Relaxed point defects in InGeO3 (P-31m)

Each is one defect in a periodic cell, named by the atoms that it adds and removes. Nearby atoms may have rearranged, and its site needn't be the most stable one. Unless it was free, the lattice is the bulk crystal's, which may come from another functional.

One interstitial Ge atom (Ge17In16O48, charge +3, atomic moments summing to 0.6 μB), loosely relaxed in r2SCAN:
81
Lattice="-4.987 -8.6377 0 -9.9739 0 0 0 0 -13.6451" pbc="T T T"
Ge -9.972 -2.865 -13.608
Ge -2.541 -1.411 -13.608
Ge -2.568 -4.337 -13.473
O -10.911 -7.12 -12.661
O -8.427 -5.892 -12.656
O -5.675 -4.364 -12.656
O -8.419 -2.821 -12.651
O -5.948 -7.048 -12.604
O -13.262 -5.844 -12.588
O -10.812 -4.399 -12.633
O -3.351 -2.875 -12.61
O -5.953 -1.668 -12.596
O -0.944 -1.607 -12.642
O -8.152 -0.056 -12.598
O -3.163 -0.004 -12.577
In -7.443 -4.357 -11.518
In -4.995 -0.129 -11.525
In -0.054 -0.025 -11.538
In -11.698 -5.926 -10.69
In -7.539 -4.219 -8.853
In -2.65 -4.079 -8.882
In -10.018 -8.606 -8.824
In -5.071 -8.535 -8.845
O -11.893 -8.52 -7.904
O -6.936 -8.546 -7.901
O -9.141 -6.937 -7.922
O -4.138 -6.94 -7.866
O -6.627 -5.839 -7.893
O -9.405 -4.222 -7.926
O -6.61 -2.604 -7.905
O -4.102 -1.567 -7.872
O -9.104 -1.508 -7.911
O -11.673 -5.748 -7.79
O -4.426 -4.231 -7.821
O -1.634 -2.602 -7.849
Ge -7.568 -7.109 -6.854
Ge -10.048 -5.658 -6.86
Ge -10.017 -2.775 -6.856
Ge -7.544 -1.335 -6.855
Ge -12.541 -7.102 -6.823
Ge -5.085 -5.684 -6.816
Ge -5.075 -2.789 -6.805
Ge -2.555 -1.335 -6.807
O -13.163 -8.552 -5.79
O -8.21 -8.538 -5.798
O -6.015 -6.95 -5.78
O -10.977 -6.917 -5.764
O -8.489 -5.845 -5.809
O -10.596 -4.208 -5.775
O -5.708 -4.231 -5.76
O -8.46 -2.611 -5.802
O -5.989 -1.501 -5.796
O -0.982 -1.508 -5.78
O -3.549 -5.893 -5.706
O -3.51 -2.593 -5.721
In -2.549 -4.252 -5.013
In -10.056 -8.538 -4.824
In -5.04 -8.529 -4.824
In -7.581 -4.238 -4.843
In -11.275 -4.345 -2.618
In -5.014 -8.633 -2.119
In -7.478 -4.345 -2.146
In -4.985 -0.105 -2.131
O -9.479 -4.352 -1.177
O -9.091 -7.067 -1.101
O -6.569 -5.952 -1.11
O -6.554 -2.761 -1.098
O -9.101 -1.659 -1.09
O -1.887 -0.052 -1.068
O -6.869 -0.042 -1.096
O -4.105 -7.083 -0.988
O -11.668 -5.763 -0.97
O -4.091 -1.619 -0.981
O -4.122 -4.372 -0.919
O -11.666 -2.97 -0.94
Ge -12.518 -7.317 -0.04
Ge -7.505 -7.223 -0.037
Ge -9.956 -5.837 -0.025
Ge -5.062 -5.804 -0.019
Ge -5.037 -2.908 -0.002
Ge -7.505 -1.498 -0.038

One interstitial Ge atom (Ge17In16O48, charge -1, atomic moments summing to 0.7 μB), loosely relaxed in r2SCAN:
81
Lattice="-4.987 -8.6377 0 -9.9739 0 0 0 0 -13.6451" pbc="T T T"
Ge -12.479 -7.153 -13.601
Ge -7.511 -7.196 -13.558
Ge -5.01 -2.862 -13.63
Ge -2.502 -1.433 -13.584
Ge -7.514 -1.398 -13.545
Ge -9.996 -5.769 -13.426
Ge -9.997 -2.832 -13.427
O -5.923 -6.972 -12.565
O -3.452 -5.889 -12.575
O -13.105 -8.592 -12.503
O -8.112 -8.631 -12.498
O -5.64 -4.291 -12.53
O -3.451 -2.681 -12.534
O -5.922 -1.595 -12.547
O -10.953 -7.028 -12.425
O -8.425 -5.946 -12.429
O -10.586 -4.296 -12.368
O -8.428 -2.647 -12.421
O -0.97 -1.56 -12.436
In -4.997 -8.545 -11.552
In -2.559 -4.302 -11.561
In -7.467 -4.298 -11.529
In -4.99 -0.024 -11.54
In -5.033 -8.608 -8.866
In -7.454 -4.312 -8.858
In -2.563 -4.316 -8.865
In -5.019 -0.032 -8.849
O -9.061 -7.052 -7.887
O -11.574 -5.94 -7.914
O -9.344 -4.314 -7.937
O -1.618 -2.703 -7.879
O -9.075 -1.582 -7.887
O -6.875 0.001 -7.855
O -4.101 -7.023 -7.849
O -6.573 -5.937 -7.844
O -4.393 -4.307 -7.818
O -6.574 -2.694 -7.835
O -4.099 -1.609 -7.809
O -1.887 -0.005 -7.839
Ge -9.994 -5.763 -6.886
Ge -9.999 -2.873 -6.874
Ge -12.501 -7.189 -6.82
Ge -7.507 -7.205 -6.795
Ge -5.025 -5.755 -6.771
Ge -7.516 -1.425 -6.799
Ge -2.527 -1.443 -6.783
Ge -5.032 -2.878 -6.749
O -10.622 -4.326 -5.876
O -10.923 -7.023 -5.794
O -8.448 -5.927 -5.789
O -3.435 -5.912 -5.773
O -8.453 -2.703 -5.788
O -0.948 -1.614 -5.769
O -13.145 -8.626 -5.747
O -8.151 -8.635 -5.727
O -5.94 -7.046 -5.73
O -5.709 -4.321 -5.733
O -3.453 -2.709 -5.707
O -5.955 -1.584 -5.72
In -12.428 -4.323 -4.817
In -10.016 -8.601 -4.732
In -7.603 -4.313 -4.735
In -0.031 -0.023 -4.726
O -3.252 -4.795 -2.951
In -11.126 -4.284 -2.37
Ge -4.779 -4.255 -2.213
In -7.553 -4.285 -2.056
In -10.001 -8.573 -1.997
In -0.016 -0.028 -2.002
O -11.837 -8.61 -0.976
O -6.84 -8.63 -0.974
O -14.054 -7.107 -0.982
O -6.713 -5.92 -0.994
O -6.696 -2.685 -0.957
O -4.069 -1.495 -0.982
O -9.103 -7.034 -0.902
O -11.48 -5.87 -0.895
O -9.341 -4.298 -0.85
O -11.515 -2.737 -0.887
O -9.101 -1.578 -0.906
Ge -5.015 -5.709 -0.036

One interstitial Ge atom (Ge17In16O48, charge -3, atomic moments summing to 0.7 μB), loosely relaxed in r2SCAN:
81
Lattice="-4.987 -8.6377 0 -9.9739 0 0 0 0 -13.6451" pbc="T T T"
Ge -9.945 -2.81 -13.642
Ge -2.444 -1.396 -13.547
O -13.12 -8.576 -12.944
O -10.846 -7.071 -12.948
O -13.307 -5.85 -12.947
O -5.841 -6.98 -12.676
O -8.385 -5.864 -12.658
O -10.588 -4.301 -12.678
O -5.596 -4.293 -12.662
O -8.335 -2.673 -12.662
O -5.89 -1.537 -12.697
O -8.164 -8.573 -12.598
O -3.348 -2.76 -12.616
O -10.787 -1.484 -12.604
In -7.438 -4.282 -11.63
In -10.158 -8.539 -11.537
In -14.671 -8.357 -11.493
In -12.369 -4.548 -11.533
Ge -12.346 -7.115 -10.486
In -7.504 -4.353 -8.85
In -2.647 -4.097 -8.873
In -0.199 -0.189 -8.881
In -4.845 -0.145 -8.865
O -4.164 -7.178 -7.769
O -9.123 -7.075 -7.788
O -6.632 -5.964 -7.792
O -11.659 -5.859 -7.789
O -9.342 -4.34 -7.805
O -6.583 -2.788 -7.769
O -9.059 -1.636 -7.77
O -6.771 -0.049 -7.773
O -4.411 -4.397 -7.746
O -1.564 -2.696 -7.712
O -4.069 -1.729 -7.699
O -1.965 -0.049 -7.72
Ge -12.514 -7.238 -6.82
Ge -5.045 -5.852 -6.759
Ge -10.055 -5.776 -6.802
Ge -7.483 -1.471 -6.76
Ge -7.568 -7.238 -6.726
Ge -5.024 -2.966 -6.681
Ge -9.981 -2.899 -6.719
Ge -2.531 -1.489 -6.633
O -6.003 -7.064 -5.671
O -10.978 -7.018 -5.703
O -8.488 -5.966 -5.696
O -3.497 -6.028 -5.676
O -5.673 -4.402 -5.66
O -10.616 -4.348 -5.686
O -8.426 -2.743 -5.678
O -8.098 -0.042 -5.688
O -3.453 -2.792 -5.608
O -5.955 -1.683 -5.65
O -10.914 -1.632 -5.619
O -3.206 -0.038 -5.631
In -14.945 -8.632 -4.724
In -12.483 -4.447 -4.724
In -7.543 -4.38 -4.721
In -5.097 0 -4.722
In -9.838 -8.61 -2.063
In -7.454 -4.279 -2.073
In -2.479 -4.182 -2.064
In -0.027 -0.036 -2.058
O -4.057 -6.958 -1.328
O -11.451 -5.872 -1.32
O -6.821 -0.006 -1.335
O -8.933 -6.943 -1.181
O -4.378 -4.236 -1.18
O -9.003 -1.653 -1.181
O -6.836 -8.612 -1.051
O -6.541 -5.893 -1.111
O -9.301 -4.245 -1.105
O -6.485 -2.689 -1.128
O -1.525 -2.626 -1.063
O -3.979 -1.576 -1.058
Ge -12.427 -7.161 -0.335
Ge -7.431 -1.409 -0.153
Ge -9.935 -5.706 -0.139
Ge -4.96 -5.718 -0.147
Ge -7.451 -7.173 -0.002
Ge -4.918 -2.837 -0.014

One interstitial O atom (Ge16In16O49, charge +2), loosely relaxed in r2SCAN:
81
Lattice="-4.987 -8.6377 0 -9.9739 0 0 0 0 -13.6451" pbc="T T T"
O -13.19 -8.632 -12.577
O -8.12 -8.635 -12.559
O -10.948 -7.036 -12.623
O -8.464 -5.914 -12.614
O -3.453 -5.896 -12.631
O -10.662 -4.336 -12.632
O -5.678 -4.298 -12.634
O -8.44 -2.735 -12.624
O -3.478 -2.718 -12.613
O -5.962 -1.598 -12.62
O -6.005 -6.932 -12.521
O -1.019 -1.7 -12.517
In -5.278 -8.635 -11.747
In -10.02 -8.635 -11.599
In -7.515 -4.327 -11.602
In -2.529 -4.308 -11.606
O -13.286 -8.626 -11.082
In -12.421 -4.337 -8.912
In -7.434 -4.304 -8.915
In -4.946 -0.002 -8.924
O -13.901 -6.889 -8.051
O -8.915 -1.752 -8.05
O -1.945 -0.004 -8.069
O -9.033 -7.037 -7.888
O -11.458 -5.903 -7.893
O -6.51 -5.908 -7.903
O -9.269 -4.36 -7.887
O -4.285 -4.281 -7.888
O -11.499 -2.737 -7.899
O -6.473 -2.738 -7.894
O -4.047 -1.604 -7.887
In -9.901 -0.002 -7.906
O -6.774 -0.001 -7.883
Ge -12.381 -7.165 -6.881
Ge -7.471 -7.188 -6.895
Ge -4.923 -5.711 -6.887
Ge -9.91 -2.931 -6.886
Ge -7.395 -1.476 -6.882
Ge -2.485 -1.456 -6.893
Ge -9.919 -5.763 -6.815
Ge -4.933 -2.876 -6.815
O -5.768 -7.197 -6.01
O -10.756 -1.448 -6.007
O -8.262 -0.002 -5.995
O -10.867 -7.041 -5.773
O -13.351 -5.939 -5.816
O -8.336 -5.944 -5.777
O -10.559 -4.303 -5.772
O -5.572 -4.34 -5.775
O -8.365 -2.7 -5.816
O -3.35 -2.699 -5.776
O -5.88 -1.6 -5.772
O -3.054 -0.002 -5.817
In -12.432 -4.345 -4.789
In -7.446 -4.296 -4.794
In -4.901 -0.002 -4.788
In -9.933 -0.003 -4.679
In -10.061 -8.635 -2.075
In -7.509 -4.35 -2.088
In -2.521 -4.281 -2.091
In -5.03 -8.636 -2.03
O -9.094 -7.058 -1.061
O -11.563 -5.913 -1.114
O -6.586 -5.946 -1.056
O -9.365 -4.319 -1.09
O -4.378 -4.311 -1.093
O -6.578 -2.719 -1.111
O -1.6 -2.687 -1.051
O -4.108 -1.574 -1.058
O -11.927 -8.636 -1.016
O -6.83 -8.635 -0.98
O -4.121 -7.056 -1.008
O -9.108 -1.574 -1.002
Ge -7.548 -7.183 -0.003
Ge -12.48 -7.117 -0.041
Ge -10.008 -5.756 -0.033
Ge -5.023 -5.719 -0.017
Ge -10.009 -2.912 -0.012
Ge -5.022 -2.877 -0.032
Ge -7.494 -1.514 -0.037
Ge -2.562 -1.449 -0.001

One interstitial O atom (Ge16In16O49, charge -2), loosely relaxed in r2SCAN:
81
Lattice="-4.987 -8.6377 0 -9.9739 0 0 0 0 -13.6451" pbc="T T T"
Ge -4.918 -5.839 -13.641
Ge -4.923 -2.959 -13.564
Ge -2.493 -1.557 -13.566
O -10.784 -7.28 -13.005
O -13.265 -6.081 -12.695
O -8.365 -6.006 -12.719
O -10.581 -4.532 -12.696
O -8.114 -0.099 -12.722
O -5.851 -7.124 -12.614
O -5.606 -4.438 -12.568
O -8.396 -2.839 -12.618
O -3.394 -2.802 -12.568
O -10.844 -1.709 -12.571
O -5.923 -1.656 -12.628
O -3.119 -0.041 -12.626
In -7.481 -4.453 -11.618
In -9.9 -0.09 -11.619
In -5.008 -0.002 -11.554
In -11.914 -5.321 -11.239
O -10.969 -6.946 -10.415
In -10.127 -8.4 -8.957
In -5.05 -8.522 -8.868
In -7.572 -4.222 -8.875
In -2.594 -4.171 -8.899
O -11.905 -8.511 -7.793
O -6.896 -8.511 -7.839
O -9.141 -6.915 -7.793
O -4.152 -6.928 -7.822
O -6.641 -5.805 -7.834
O -9.402 -4.201 -7.823
O -4.428 -4.204 -7.84
O -6.659 -2.618 -7.841
O -1.649 -2.599 -7.841
O -9.13 -1.486 -7.834
O -4.161 -1.457 -7.807
O -11.664 -5.737 -7.706
Ge -12.548 -7.078 -6.754
Ge -7.57 -7.082 -6.783
Ge -10.062 -5.642 -6.754
Ge -5.07 -5.642 -6.786
Ge -10.058 -2.763 -6.785
Ge -5.066 -2.754 -6.807
Ge -7.559 -1.318 -6.785
Ge -2.587 -1.322 -6.806
O -13.197 -8.526 -5.714
O -8.176 -8.523 -5.724
O -10.982 -6.92 -5.674
O -6.006 -6.91 -5.722
O -8.483 -5.802 -5.715
O -3.536 -5.83 -5.696
O -10.662 -4.185 -5.694
O -5.702 -4.198 -5.745
O -8.49 -2.589 -5.726
O -3.499 -2.604 -5.73
O -6.009 -1.515 -5.726
O -1.017 -1.493 -5.746
In -10.042 -8.551 -4.739
In -5.085 -8.53 -4.746
In -7.547 -4.194 -4.74
In -2.575 -4.207 -4.745
In -7.401 -4.42 -2.053
In -9.957 -0.139 -2.053
In -4.948 -0.116 -2.052
In -2.509 -4.339 -2.037
O -8.903 -7.086 -1.253
O -11.502 -6.035 -1.282
O -6.909 -0.172 -1.256
O -9.307 -4.386 -1.152
O -14.029 -7.106 -1.15
O -6.472 -6.024 -1.082
O -9.039 -1.752 -1.086
O -4.033 -1.695 -1.066
O -4.334 -4.398 -1.039
O -11.517 -2.787 -1.039
O -6.502 -2.845 -1.033
O -1.796 -0.132 -1.032
Ge -12.434 -7.331 -0.207
Ge -9.913 -5.877 -0.207
Ge -7.42 -7.303 -0.055
Ge -7.46 -1.566 -0.055
Ge -9.977 -3.006 0.001

One interstitial O atom (Ge16In16O49, charge +1, atomic moments summing to 0.8 μB), loosely relaxed in r2SCAN:
81
Lattice="-4.987 -8.6377 0 -9.9739 0 0 0 0 -13.6451" pbc="T T T"
O -10.879 -7.035 -12.65
O -13.15 -8.636 -12.605
O -5.895 -7.005 -12.571
O -13.343 -5.907 -12.643
O -8.38 -5.916 -12.613
O -10.588 -4.324 -12.625
O -5.601 -4.314 -12.625
O -8.356 -2.728 -12.638
O -3.393 -2.721 -12.613
O -10.883 -1.632 -12.57
O -5.891 -1.602 -12.648
O -3.101 0.001 -12.568
In -9.996 -8.636 -11.594
In -12.429 -4.318 -11.595
In -7.442 -4.319 -11.591
In -5.18 -8.636 -11.542
O -12.887 -8.63 -11.146
In -7.513 -4.31 -8.895
In -2.526 -4.327 -8.892
In -5.028 0 -8.888
In -0.015 0 -8.752
O -9.083 -7.033 -7.895
O -4.076 -7.005 -7.912
O -11.57 -5.925 -7.89
O -6.587 -5.923 -7.896
O -9.364 -4.32 -7.894
O -4.378 -4.317 -7.894
O -6.584 -2.713 -7.89
O -1.6 -2.714 -7.895
O -9.063 -1.632 -7.911
O -4.096 -1.604 -7.894
O -6.878 0 -7.891
O -1.91 0 -7.911
Ge -12.489 -7.195 -6.835
Ge -7.519 -7.191 -6.842
Ge -10.006 -5.759 -6.842
Ge -5.024 -5.748 -6.842
Ge -10.01 -2.889 -6.841
Ge -5.019 -2.878 -6.842
Ge -7.503 -1.443 -6.835
Ge -2.532 -1.446 -6.842
O -10.929 -7.036 -5.785
O -5.938 -7.047 -5.811
O -8.44 -5.924 -5.789
O -3.456 -5.928 -5.791
O -10.647 -4.321 -5.79
O -5.66 -4.318 -5.79
O -8.443 -2.71 -5.791
O -3.454 -2.713 -5.789
O -5.943 -1.601 -5.784
O -0.951 -1.59 -5.81
O -8.172 0 -5.807
O -3.16 0 -5.793
In -7.516 -4.317 -4.793
In -2.53 -4.321 -4.797
In -5.011 0 -4.783
In -0.036 0 -4.78
In -7.444 -4.368 -2.102
In -12.431 -4.268 -2.096
In -4.965 0.001 -2.069
In 0 0 -2.082
O -9.012 -7.037 -1.072
O -11.484 -5.9 -1.13
O -6.513 -5.944 -1.059
O -9.29 -4.308 -1.079
O -4.306 -4.327 -1.081
O -11.499 -2.692 -1.058
O -6.5 -2.737 -1.127
O -4.025 -1.599 -1.07
O -14.015 -7.065 -1.041
O -9.027 -1.571 -1.037
O -6.845 0 -1.038
O -1.811 0.001 -1.018
Ge -12.408 -7.12 -0.083
Ge -7.42 -1.516 -0.08
Ge -7.463 -7.196 -0.001
Ge -4.952 -5.752 -0.015
Ge -9.928 -5.746 -0.034
Ge -9.938 -2.884 -0.013
Ge -4.942 -2.89 -0.034
Ge -2.476 -1.439 0

One interstitial O atom (Ge16In16O49, charge -1, atomic moments summing to 0.7 μB), loosely relaxed in r2SCAN:
81
Lattice="-4.987 -8.6377 0 -9.9739 0 0 0 0 -13.6451" pbc="T T T"
Ge -4.948 -5.816 -13.64
Ge -9.975 -2.96 -13.641
Ge -4.927 -2.943 -13.543
Ge -2.499 -1.541 -13.544
O -10.885 -7.095 -12.869
O -13.305 -6.054 -12.687
O -8.398 -5.982 -12.699
O -10.576 -4.479 -12.686
O -8.105 -0.054 -12.7
O -5.876 -7.098 -12.608
O -5.631 -4.412 -12.571
O -8.401 -2.798 -12.609
O -10.849 -1.667 -12.572
O -5.928 -1.637 -12.571
O -3.129 -0.021 -12.572
O -3.405 -2.775 -12.543
In -10.016 -8.6 -11.646
In -7.498 -4.422 -11.609
In -9.906 -0.054 -11.613
In -11.838 -5.447 -11.265
O -10.853 -7.153 -10.321
In -5.025 -8.539 -8.877
In -7.578 -4.255 -8.882
In -2.541 -4.272 -8.91
In -10.115 -8.428 -8.828
O -6.888 -8.53 -7.87
O -4.399 -4.225 -7.882
O -6.654 -2.638 -7.87
O -1.653 -2.64 -7.882
O -4.158 -1.471 -7.888
O -11.935 -8.548 -7.808
O -9.103 -6.912 -7.807
O -4.129 -6.945 -7.831
O -6.62 -5.824 -7.845
O -9.405 -4.234 -7.829
O -9.13 -1.517 -7.844
O -11.625 -5.813 -7.727
Ge -5.063 -2.78 -6.854
Ge -2.572 -1.342 -6.854
Ge -7.54 -7.097 -6.789
Ge -5.049 -5.66 -6.807
Ge -10.06 -2.795 -6.806
Ge -7.568 -1.356 -6.789
Ge -12.544 -7.109 -6.741
Ge -10.045 -5.666 -6.739
O -8.176 -8.551 -5.768
O -5.684 -4.214 -5.778
O -3.503 -2.606 -5.791
O -5.991 -1.531 -5.768
O -1.02 -1.521 -5.779
O -13.196 -8.557 -5.712
O -10.958 -6.97 -5.689
O -5.982 -6.935 -5.739
O -8.464 -5.824 -5.71
O -3.513 -5.834 -5.712
O -10.678 -4.212 -5.71
O -8.488 -2.624 -5.738
In -2.59 -4.191 -4.752
In -10.018 -8.597 -4.749
In -5.09 -8.568 -4.749
In -7.519 -4.211 -4.746
In -7.385 -4.363 -2.058
In -10.016 -0.122 -2.054
In -4.933 -0.129 -2.081
In -2.532 -4.292 -2.048
O -11.522 -5.991 -1.281
O -14.058 -7.093 -1.153
O -8.974 -7.107 -1.176
O -9.3 -4.345 -1.153
O -6.844 -0.12 -1.176
O -6.511 -5.997 -1.072
O -9.035 -1.697 -1.072
O -4.354 -4.375 -1.035
O -11.521 -2.755 -1.035
O -6.502 -2.792 -1.011
O -4.041 -1.673 -1.03
O -1.844 -0.102 -1.012
Ge -12.467 -7.279 -0.216
Ge -9.934 -5.816 -0.215
Ge -7.447 -7.272 -0.029
Ge -7.464 -1.525 -0.029

In in place of one Ge atom (Ge15In17O48, charge +1, atomic moments summing to 1.6 μB), loosely relaxed in r2SCAN:
80
Lattice="-4.987 -8.6377 0 -9.9739 0 0 0 0 -13.6451" pbc="T T T"
Ge -12.417 -7.228 -13.633
Ge -9.974 -5.757 -13.641
O -10.855 -7.054 -12.595
O -8.412 -5.905 -12.606
O -10.593 -4.315 -12.582
O -8.415 -2.706 -12.587
O -3.396 -2.731 -12.622
O -10.903 -1.623 -12.585
O -5.909 -1.554 -12.614
O -8.133 -0.022 -12.601
O -3.174 -0.034 -12.603
O -6.062 -7.111 -12.477
O -13.258 -6.018 -12.467
O -5.624 -4.15 -12.49
In -12.447 -4.314 -11.608
In -7.495 -4.311 -11.609
In -9.979 -0.019 -11.613
In -4.984 -0.004 -11.582
In -14.957 -8.635 -8.86
In -9.974 -8.636 -8.87
In -7.481 -4.32 -8.865
In -2.495 -4.312 -8.863
O -11.828 -8.633 -7.871
O -6.837 -8.635 -7.872
O -9.047 -7.03 -7.87
O -4.058 -7.026 -7.879
O -11.544 -5.917 -7.87
O -6.551 -5.925 -7.879
O -9.336 -4.317 -7.875
O -4.353 -4.319 -7.881
O -6.554 -2.714 -7.876
O -1.565 -2.708 -7.876
O -9.046 -1.604 -7.875
O -4.06 -1.604 -7.872
Ge -12.467 -7.195 -6.821
Ge -7.48 -7.196 -6.822
Ge -9.974 -5.758 -6.822
Ge -4.988 -5.758 -6.822
Ge -9.975 -2.877 -6.824
Ge -4.986 -2.878 -6.825
Ge -7.479 -1.437 -6.824
Ge -2.495 -1.439 -6.823
O -13.109 -8.636 -5.771
O -8.12 -8.636 -5.774
O -10.901 -7.03 -5.772
O -5.914 -7.028 -5.765
O -8.404 -5.919 -5.773
O -3.425 -5.927 -5.764
O -10.609 -4.317 -5.77
O -5.623 -4.318 -5.766
O -8.408 -2.71 -5.775
O -3.418 -2.718 -5.774
O -5.913 -1.606 -5.775
O -0.927 -1.605 -5.772
In -4.99 -8.636 -4.778
In -12.463 -4.321 -4.78
In -7.48 -4.312 -4.783
In -4.989 0 -4.777
In -4.987 -0.001 -2.063
In -12.445 -4.306 -2.041
In -7.502 -4.315 -2.035
In -9.97 -0.026 -2.04
O -13.885 -7.122 -1.159
O -6.699 -6.013 -1.165
O -4.353 -4.159 -1.179
O -9.353 -4.318 -1.06
O -11.522 -2.701 -1.063
O -9.039 -1.624 -1.061
O -4.05 -1.559 -1.054
O -9.096 -7.058 -1.041
O -11.542 -5.899 -1.025
O -6.574 -2.719 -1.047
O -6.794 -0.027 -1.034
O -1.833 -0.015 -1.035
Ge -7.533 -7.23 0.001
In -4.986 -5.761 -0.004
Ge -9.972 -2.881 0.001
Ge -4.983 -2.822 -0.015
Ge -7.484 -1.446 -0.001
Ge -2.488 -1.444 -0.003

In in place of one Ge atom (Ge15In17O48, charge -1), loosely relaxed in r2SCAN:
80
Lattice="-4.987 -8.6377 0 -9.9739 0 0 0 0 -13.6451" pbc="T T T"
O -10.857 -7.055 -12.618
O -8.414 -5.899 -12.626
O -10.602 -4.312 -12.604
O -8.415 -2.71 -12.606
O -3.39 -2.73 -12.638
O -10.9 -1.62 -12.605
O -5.913 -1.552 -12.624
O -8.143 -0.02 -12.629
O -3.176 -0.032 -12.62
O -6.071 -7.108 -12.484
O -13.253 -6.022 -12.488
O -5.614 -4.146 -12.492
In -12.455 -4.328 -11.612
In -7.477 -4.308 -11.613
In -4.987 0.001 -11.606
In -0.014 -0.008 -11.612
In -9.974 -8.636 -8.903
In -7.484 -4.321 -8.907
In -2.494 -4.312 -8.909
In -9.969 0 -8.907
O -11.824 -8.634 -7.89
O -6.837 -8.636 -7.89
O -9.048 -7.035 -7.889
O -4.061 -7.03 -7.897
O -11.542 -5.919 -7.891
O -6.553 -5.923 -7.896
O -9.334 -4.318 -7.895
O -4.347 -4.318 -7.897
O -6.556 -2.715 -7.892
O -1.567 -2.712 -7.897
O -9.046 -1.603 -7.895
O -4.062 -1.602 -7.892
Ge -12.471 -7.193 -6.841
Ge -7.476 -7.195 -6.84
Ge -9.973 -5.755 -6.842
Ge -4.987 -5.757 -6.841
Ge -9.974 -2.878 -6.846
Ge -4.988 -2.882 -6.842
Ge -7.482 -1.438 -6.842
Ge -2.492 -1.439 -6.843
O -13.111 -8.635 -5.793
O -10.899 -7.034 -5.792
O -5.91 -7.033 -5.786
O -8.404 -5.919 -5.792
O -3.419 -5.918 -5.788
O -10.612 -4.317 -5.794
O -5.63 -4.319 -5.788
O -8.408 -2.711 -5.793
O -3.418 -2.717 -5.794
O -5.911 -1.6 -5.793
O -0.927 -1.605 -5.794
O -3.137 0.001 -5.792
In -9.974 -8.635 -4.775
In -12.458 -4.319 -4.775
In -7.483 -4.308 -4.774
In -0.006 -0.005 -4.775
In -7.495 -4.321 -2.07
In -2.487 -4.303 -2.069
In -9.962 -0.015 -2.071
In -4.988 -0.001 -2.079
O -13.879 -7.116 -1.199
O -6.707 -6.018 -1.197
O -4.359 -4.144 -1.208
O -9.098 -7.061 -1.056
O -11.538 -5.895 -1.05
O -9.348 -4.315 -1.082
O -11.524 -2.701 -1.086
O -6.579 -2.721 -1.057
O -9.042 -1.622 -1.082
O -4.054 -1.552 -1.066
O -6.795 -0.029 -1.06
O -1.829 -0.017 -1.051
Ge -12.429 -7.223 -0.018
Ge -7.521 -7.221 -0.017
Ge -9.975 -5.755 -0.016
In -4.989 -5.76 -0.03
Ge -9.972 -2.881 -0.019
Ge -4.985 -2.833 -0.024
Ge -7.482 -1.443 -0.018
Ge -2.488 -1.442 -0.021

In in place of one Ge atom (Ge15In17O48, charge -3), loosely relaxed in r2SCAN:
80
Lattice="-4.987 -8.6377 0 -9.9739 0 0 0 0 -13.6451" pbc="T T T"
Ge -12.586 -7.336 -13.615
Ge -7.532 -7.019 -13.617
Ge -10.149 -5.77 -13.609
Ge -4.801 -2.916 -13.609
Ge -7.375 -1.587 -13.607
Ge -2.411 -1.276 -13.603
Ge -9.969 -2.878 -13.485
O -8.169 -8.543 -12.619
O -10.947 -7.122 -12.622
O -8.625 -5.844 -12.576
O -10.888 -4.283 -12.632
O -8.291 -2.974 -12.635
O -3.238 -2.553 -12.563
O -5.805 -1.603 -12.62
O -10.726 -1.379 -12.63
O -8.066 -0.232 -12.566
O -6.321 -6.752 -12.251
O -13.424 -6.42 -12.249
O -5.177 -4.098 -12.241
In -4.87 -8.103 -11.734
In -7.073 -4.682 -11.725
In -3.008 -4.487 -11.731
In -9.97 -8.635 -11.603
In -4.992 -8.586 -8.994
In -7.439 -4.343 -8.989
In -2.542 -4.346 -8.991
In -4.993 -0.001 -8.9
O -11.829 -8.625 -7.88
O -9.042 -7.042 -7.884
O -11.543 -5.92 -7.894
O -9.305 -4.324 -7.929
O -6.565 -2.714 -7.891
O -1.594 -2.74 -7.928
O -9.063 -1.573 -7.927
O -4.079 -1.609 -7.88
O -1.854 -0.005 -7.894
O -4.067 -7.026 -7.838
O -6.551 -5.926 -7.839
O -4.357 -4.323 -7.839
Ge -9.966 -5.75 -6.859
Ge -9.979 -2.879 -6.907
Ge -2.497 -1.455 -6.858
Ge -7.499 -1.433 -6.856
Ge -12.47 -7.18 -6.819
Ge -7.47 -7.209 -6.821
Ge -4.991 -5.758 -6.781
Ge -5.008 -2.887 -6.818
O -13.112 -8.633 -5.769
O -5.907 -7.07 -5.754
O -10.888 -7.035 -5.789
O -13.37 -5.894 -5.756
O -8.408 -5.927 -5.773
O -10.607 -4.313 -5.831
O -5.67 -4.311 -5.754
O -8.424 -2.706 -5.828
O -3.429 -2.715 -5.769
O -10.906 -1.619 -5.831
O -5.926 -1.59 -5.786
O -3.147 -0.014 -5.789
In -12.434 -4.296 -4.723
In -7.526 -4.298 -4.728
In -9.981 -0.044 -4.727
In -4.991 0 -4.735
In -4.965 -5.758 -2.207
In -12.129 -4.166 -1.994
In -7.771 -4.11 -1.995
In -10.012 -0.364 -1.996
In -4.981 -0.001 -1.989
O -9.136 -6.982 -1.05
O -9.659 -4.335 -1.114
O -1.413 -2.417 -1.109
O -8.863 -1.879 -1.112
O -6.822 -8.447 -1.008
O -14.136 -7.393 -0.976
O -11.709 -6.005 -1.011
O -6.8 -5.663 -0.992
O -3.98 -4.23 -0.97
O -6.392 -2.823 -1.009
O -3.966 -1.547 -1.043
O -6.831 -0.104 -1.047
